Relaxed structures from a DFT study of these cases:
- an inhibitor layer of butyltrihydroxysilane (bound by Si(nBu)(OH)3 → SiC4H11O3* + ½ H2) on bare Cu(111)
- a full inhibitor layer of butyltrihydroxysilane (bound by Si(nBu)(OH)3 → SiC4H11O3* + ½ H2) on bare Cu(111)

They can include metastable forms and reference structures, such as a clean host or a free molecule. Learned potentials proposed many of the starting structures, and made any amorphous part.

A slab (C28Cu108H77O21Si7), relaxed in r2SCAN+rVV10 with the first 54 atoms held:
241
Lattice="13.0813 0 0 -6.5407 11.3288 0 0 0 27.5" pbc="T T F"
Cu 2.907 0 6
Cu 7.267 0 6
Cu 11.628 0 6
Cu 0.727 1.259 6
Cu 5.087 1.259 6
Cu 9.448 1.259 6
Cu -1.454 2.518 6
Cu 2.907 2.518 6
Cu 7.267 2.518 6
Cu 0.727 3.776 6
Cu 5.087 3.776 6
Cu 9.448 3.776 6
Cu -1.454 5.035 6
Cu 2.907 5.035 6
Cu 7.267 5.035 6
Cu -3.634 6.294 6
Cu 0.727 6.294 6
Cu 5.087 6.294 6
Cu -1.454 7.553 6
Cu 2.907 7.553 6
Cu 7.267 7.553 6
Cu -3.634 8.811 6
Cu 0.727 8.811 6
Cu 5.087 8.811 6
Cu -5.814 10.07 6
Cu -1.453 10.07 6
Cu 2.907 10.07 6
Cu 1.454 0 8.055
Cu 5.814 0 8.055
Cu 10.174 0 8.055
Cu -0.727 1.259 8.055
Cu 3.634 1.259 8.055
Cu 7.994 1.259 8.055
Cu 1.454 2.518 8.055
Cu 5.814 2.518 8.055
Cu 10.174 2.518 8.055
Cu -0.727 3.776 8.055
Cu 3.634 3.776 8.055
Cu 7.994 3.776 8.055
Cu -2.907 5.035 8.055
Cu 1.454 5.035 8.055
Cu 5.814 5.035 8.055
Cu -0.727 6.294 8.055
Cu 3.634 6.294 8.055
Cu 7.994 6.294 8.055
Cu -2.907 7.553 8.055
Cu 1.454 7.553 8.055
Cu 5.814 7.553 8.055
Cu -5.087 8.811 8.055
Cu -0.727 8.811 8.055
Cu 3.634 8.811 8.055
Cu -2.907 10.07 8.055
Cu 1.454 10.07 8.055
Cu 5.814 10.07 8.055
Cu 8.717 0.004 10.094
Cu 10.891 1.243 10.107
Cu 6.528 1.256 10.092
Cu -0.025 2.495 10.147
Cu 4.333 2.522 10.117
Cu 8.7 2.513 10.098
Cu 2.173 3.742 10.088
Cu -2.173 3.768 10.118
Cu -0.022 5.025 10.099
Cu 4.375 5.009 10.126
Cu 8.71 5.057 10.14
Cu 2.178 6.262 10.067
Cu 6.542 6.277 10.147
Cu 0.003 7.515 10.103
Cu 4.367 7.514 10.073
Cu 8.716 7.521 10.123
Cu -2.157 8.798 10.106
Cu 2.167 8.797 10.059
Cu 6.544 8.776 10.06
Cu -4.36 10.062 10.07
Cu -0.021 10.055 10.083
Cu 4.357 10.057 10.07
Cu -2.208 11.3 10.117
Cu 6.512 11.325 10.099
Cu 2.157 1.235 10.163
Cu 6.539 3.767 10.163
Cu -2.195 6.275 10.162
Cu -3.6 8.814 12.046
Cu 7.256 10.049 12.015
Cu 5.054 1.235 12.054
Cu 9.42 1.23 12.114
Cu 0.691 3.714 12.084
Cu 9.419 3.797 12.061
Cu 2.952 5.022 12.064
Cu 0.771 6.28 12.115
Cu -1.405 7.577 12.128
Cu 2.91 7.573 12.054
Cu 7.28 7.614 12.15
Cu 0.779 8.789 12.092
Cu 5.07 8.783 12.052
Cu 2.882 10.031 12.079
Cu 5.05 11.226 12.15
Cu 0.735 11.287 12.087
Cu 0.637 1.202 12.203
Cu 2.868 2.446 12.195
Cu 7.263 2.464 12.177
Cu 11.566 2.474 12.199
Cu 5.07 3.715 12.197
Cu -1.445 4.998 12.201
Cu 7.285 5.033 12.21
Cu 5.049 6.312 12.151
Cu -1.436 10.099 12.181
Cu -3.671 11.273 12.214
Cu -3.6 6.347 12.292
O 1.645 4.913 13.535
O 10.319 1.938 13.862
O -0.457 7.799 14.113
O 6.982 7.926 14.058
O -0.777 10.401 14.059
O 7.192 2.253 14.227
O 5.002 3.747 14.166
O -1.206 5.09 14.162
O 4.958 6.22 14.223
O -3.328 6.672 14.248
O 0.325 1.032 14.275
O 2.573 2.572 14.336
H 4.875 5.188 14.297
O 7.293 5.247 14.287
O 4.477 10.714 14.275
O -4.046 10.851 14.257
H -0.541 6.859 14.389
H 7.718 1.492 14.585
H 0.26 1.969 14.649
H -3.493 10.083 14.62
H 1.813 10.819 14.599
H 3.392 2.174 14.709
H 9.786 3.36 14.697
H 8.133 4.881 14.671
H 5.311 10.396 14.734
H 5.149 0.492 14.766
H -0.388 4.045 14.82
Si 1.818 3.959 14.843
Si 6.473 6.595 14.799
H -3.018 7.988 14.808
H 6.906 9.131 14.826
Si 10.265 0.707 14.918
Si -2.531 5.494 15.016
Si -1.038 9.115 14.994
O 8.664 0.251 15.112
Si 5.811 2.684 15.052
O 4.849 1.346 15.179
O 0.312 3.404 15.225
O 9.521 4.195 15.154
O -2.658 8.891 15.189
Si -5.349 11.281 15.178
O 6.737 10.004 15.365
H 3.531 5.261 16.019
C 2.552 4.854 16.287
H 1.904 5.733 16.428
C 10.835 1.148 16.62
H 11.847 1.567 16.582
H -0.971 6.475 16.609
C 6.442 6.825 16.637
C -0.138 9.2 16.622
H 0.617 9.992 16.555
H 2.715 1.053 16.696
H 7.133 3.916 16.671
C -1.948 5.987 16.727
H 8.406 7.711 16.687
H 0.43 8.268 16.743
C 1.705 0.645 16.816
C 6.291 3.221 16.764
H 5.859 7.739 16.816
H 10.195 1.971 16.966
H 1.062 1.5 17.06
H 5.886 6.008 17.103
H 7.394 1.387 17.175
H 5.477 3.788 17.23
H -1.225 4.004 17.231
H 8.373 6.02 17.151
H -2.6 6.748 17.162
C 7.834 6.97 17.257
H 4.847 10.479 17.259
H 3.271 3.184 17.466
C 2.634 4.068 17.597
H 3.196 10.922 17.645
C 4.222 11.309 17.611
C 6.692 2.061 17.685
C -1.783 4.82 17.706
H -4.204 10.12 17.749
H -1.465 10.421 17.819
H 5.808 1.451 17.91
H 1.644 3.682 17.865
H -1.835 8.712 17.881
C -1.004 9.425 17.865
H 10.312 4.407 17.952
C -4.85 10.977 17.977
H -5.858 10.565 18.097
H 4.139 5.337 18.457
H 8.239 3.103 18.739
H -0.074 5.622 18.723
C 7.83 7.373 18.73
C 3.179 4.897 18.754
H 7.261 8.303 18.838
H 2.507 5.745 18.935
C 11.197 0.365 19.021
H 12.234 0.721 18.993
C 7.326 2.546 18.983
C -1.062 5.223 18.987
H -4.224 7.609 19.033
H 0.625 10.012 19.133
H 3.191 0.592 19.193
H 0.265 8.298 19.173
C -0.199 9.292 19.152
C 2.14 0.289 19.286
H 1.576 1.218 19.438
H 10.598 1.216 19.363
H 6.238 6.046 19.396
H 8.309 0.684 19.488
H -0.354 3.241 19.5
H 6.653 3.267 19.461
H -1.604 6.048 19.465
H 7.863 5.394 19.603
C 7.267 6.307 19.658
H 5.137 9.686 19.684
H 4.044 3.25 19.863
C 7.649 1.42 19.952
C -0.904 4.066 19.963
C 3.354 4.083 20.028
C 4.527 10.537 20.001
H 3.491 10.191 20.061
H 6.74 0.898 20.262
H -1.878 3.675 20.268
H 2.401 3.659 20.356
C -1.04 9.491 20.403
H -4.041 9.768 20.357
H -1.538 10.464 20.392
H -1.82 8.728 20.472
C -4.583 10.706 20.49
H -5.638 10.459 20.631
H 7.264 6.645 20.696
H 3.75 4.689 20.844
H 8.144 1.789 20.852
H -0.366 4.363 20.865
H 4.843 10.819 21.007
H -0.437 9.435 21.311
H -4.222 11.172 21.409
